Relaxed crystal structures

CsLa2I7 (Cmmm), relaxed in r2SCAN+rVV10:
{"group": "Cmmm", "cell": {"a": 10.051, "b": 15.957, "c": 6.264}, "sites": [["Cs", "2a", 0, 0, 0], ["La", "4j", 0, 0.3007, 0.5], ["I", "2c", 0.5, 0, 0.5], ["I", "4i", 0, 0.2852, 0], ["I", "8q", 0.1884, 0.1352, 0.5]]}

La2PdI2 (R-3m), relaxed in r2SCAN+rVV10:
{"group": "R-3m", "cell": {"a": 4.268, "c": 33.68}, "sites": [["La", "6c", 0, 0, 0.3837], ["Pd", "3a", 0, 0, 0], ["I", "6c", 0, 0, 0.217]]}

La2I3Cl3 (P-6), relaxed in r2SCAN+rVV10:
{"group": "P-6", "cell": {"a": 8.081, "c": 4.488}, "sites": [["La", "1a", 0, 0, 0], ["La", "1d", "1/3", "2/3", 0.5], ["I", "3j", 0.0024, 0.4169, 0], ["Cl", "3k", 0.0114, 0.7662, 0.5]]}

La2I3Cl3 (Cm), relaxed in r2SCAN+rVV10:
{"group": "Cm", "cell": {"a": 12.367, "b": 4.396, "c": 9.284, "beta": 87.03}, "sites": [["La", "2a", 0.243, 0, 0.25], ["La", "2a", 0.7283, 0, 0.7236], ["I", "2a", 0.553, 0, 0.2451], ["I", "2a", 0.4282, 0, 0.6992], ["I", "2a", 0.855, 0, 0.0326], ["Cl", "2a", 0.8275, 0, 0.4149], ["Cl", "2a", 0.1475, 0, 0.5487], ["Cl", "2a", 0.1481, 0, 0.9056]]}

La4AuI5 (C2/m), relaxed in r2SCAN+rVV10:
{"group": "C2/m", "cell": {"a": 19.698, "b": 4.331, "c": 9.219, "beta": 103.22}, "sites": [["La", "4i", 0.1575, 0, 0.0767], ["La", "4i", 0.497, 0, 0.7771], ["Au", "2a", 0, 0, 0], ["I", "2c", 0, 0, 0.5], ["I", "4i", 0.3303, 0, 0.1893], ["I", "4i", 0.3274, 0, 0.6516]]}

LaNiI (P-3m1), relaxed in r2SCAN+rVV10:
{"group": "P-3m1", "cell": {"a": 4.179, "c": 11.641}, "sites": [["La", "2c", 0, 0, 0.1604], ["Ni", "2d", "1/3", "2/3", 0.0159], ["I", "2d", "1/3", "2/3", 0.6468]]}

LaNiI (P63/mmc), relaxed in r2SCAN+rVV10:
{"group": "P6_3/mmc", "cell": {"a": 4.156, "c": 23.451}, "sites": [["La", "4e", 0, 0, 0.1693], ["Ni", "2c", "1/3", "2/3", 0.25], ["Ni", "2d", "1/3", "2/3", 0.75], ["I", "4f", "1/3", "2/3", 0.073]]}

La2SnI8 (C2/m), relaxed in r2SCAN+rVV10:
{"group": "C2/m", "cell": {"a": 23.731, "b": 4.453, "c": 8.511, "beta": 93.34}, "sites": [["La", "4i", 0.3417, 0, 0.6743], ["Sn", "2a", 0, 0, 0], ["I", "4i", 0.1092, 0, 0.5454], ["I", "4i", 0.1343, 0, 0.034], ["I", "4i", 0.2613, 0, 0.312], ["I", "4i", 0.4851, 0, 0.7404]]}
